Relaxed surfaces of MnBi (P63/mmc)

Miller indices refer to the conventional cell with roughly a = 4.3 Å, c = 6.1 Å. A slab's termination, or an adsorbate's site, needn't be the most stable one. Unless it was free, the lattice is the bulk crystal's, which may come from another functional.

A (11-22) slab with H added as an adsorbate (10 Bi, 1 H and 10 Mn atoms, net moment 39.3 μB), relaxed in r2SCAN with the first 11 atoms held:
21
Lattice="7.4352 0 0 0 7.4557 0 0 0 23.2345" pbc="T T F"
Bi 3.96 2.574 6.748
Bi 7.403 1.09 6.849
Mn 1.185 3.526 7.542
Mn 5.004 7.408 7.743
Mn 2.43 1.093 8.397
Bi 6.188 4.805 8.471
Bi 2.519 5.886 8.451
Mn 3.79 3.619 9.512
Mn 0.009 7.29 9.491
Bi 4.933 1.117 10.367
Bi 1.215 2.616 10.367
Mn 6.062 3.648 11.207
Mn 2.42 7.308 11.241
Bi 3.641 4.812 12.214
Bi 7.346 5.922 12.233
Mn 7.415 1.124 12.321
Mn 4.849 7.412 13.048
Mn 1.217 3.57 13.18
Bi 2.421 1.12 13.862
Bi 5.919 2.638 13.962
H 4.753 6.465 14.375

A (11-22) slab with H added as an adsorbate (10 Bi, 1 H and 10 Mn atoms, net moment 39.2 μB), relaxed in r2SCAN with the first 11 atoms held:
21
Lattice="7.4352 0 0 0 7.4557 0 0 0 23.2345" pbc="T T F"
Bi 3.96 2.574 6.748
Bi 7.403 1.09 6.849
Mn 1.185 3.526 7.542
Mn 5.004 7.408 7.743
Mn 2.43 1.093 8.397
Bi 6.188 4.805 8.471
Bi 2.519 5.886 8.451
Mn 3.79 3.619 9.512
Mn 0.009 7.29 9.491
Bi 4.933 1.117 10.367
Bi 1.215 2.616 10.367
Mn 6.072 3.6 11.245
Mn 2.436 7.269 11.204
Bi 3.657 4.78 12.23
Bi 7.372 5.898 12.167
Mn 0.002 1.099 12.354
Mn 4.879 7.363 12.959
Mn 1.234 3.543 13.224
Bi 2.488 1.071 13.814
Bi 5.915 2.585 14.001
H 0.56 4.051 14.636

A (11-22) slab with H added as an adsorbate (10 Bi, 1 H and 10 Mn atoms, net moment 39.2 μB), relaxed in r2SCAN with the first 11 atoms held:
21
Lattice="7.4352 0 0 0 7.4557 0 0 0 23.2345" pbc="T T F"
Bi 3.96 2.574 6.748
Bi 7.403 1.09 6.849
Mn 1.185 3.526 7.542
Mn 5.004 7.408 7.743
Mn 2.43 1.093 8.397
Bi 6.188 4.805 8.471
Bi 2.519 5.886 8.451
Mn 3.79 3.619 9.512
Mn 0.009 7.29 9.491
Bi 4.933 1.117 10.367
Bi 1.215 2.616 10.367
Mn 6.112 3.635 11.177
Mn 2.404 7.404 11.226
Bi 0.022 5.939 12.074
Bi 3.705 4.878 12.154
Mn 7.359 1.135 12.676
Mn 4.828 7.38 12.964
Mn 1.382 3.647 13.133
H 6.174 0.641 13.846
Bi 2.478 1.156 13.885
Bi 6.168 3.235 14.017

A (11-22) slab with CO added as an adsorbate (10 Bi, 1 C, 10 Mn and 1 O atoms, net moment 38.1 μB), relaxed in r2SCAN with the first 11 atoms held:
22
Lattice="7.4352 0 0 0 7.4557 0 0 0 23.2345" pbc="T T F"
Bi 3.96 2.574 6.748
Bi 7.403 1.09 6.849
Mn 1.185 3.526 7.542
Mn 5.004 7.408 7.743
Mn 2.43 1.093 8.397
Bi 6.188 4.805 8.471
Bi 2.519 5.886 8.451
Mn 3.79 3.619 9.512
Mn 0.009 7.29 9.491
Bi 4.933 1.117 10.367
Bi 1.215 2.616 10.367
Mn 6.061 3.615 11.243
Mn 2.408 7.28 11.214
Bi 3.627 4.777 12.213
Bi 7.324 5.919 12.21
Mn 7.396 1.129 12.322
Mn 1.11 3.468 13.039
Mn 4.823 7.405 12.98
Bi 2.396 1.098 13.83
Bi 5.862 2.569 14.007
C 1.419 4.176 14.778
O 1.644 4.634 15.807

A (11-22) slab (10 Bi and 10 Mn atoms, net moment 39.8 μB), relaxed in r2SCAN with the first 11 atoms held:
20
Lattice="7.4352 0 0 0 7.4557 0 0 0 23.2345" pbc="T T F"
Bi 3.96 2.574 6.748
Bi 7.403 1.09 6.849
Mn 1.185 3.526 7.542
Mn 5.004 7.408 7.743
Mn 2.43 1.093 8.397
Bi 6.188 4.805 8.471
Bi 2.519 5.886 8.451
Mn 3.79 3.619 9.512
Mn 0.009 7.29 9.491
Bi 4.933 1.117 10.367
Bi 1.215 2.616 10.367
Mn 6.074 3.623 11.219
Mn 2.421 7.289 11.238
Mn 7.424 1.094 12.327
Bi 3.68 4.805 12.263
Bi 7.352 5.886 12.278
Mn 4.859 7.41 12.993
Mn 1.247 3.521 13.19
Bi 2.451 1.077 13.879
Bi 5.91 2.584 13.983
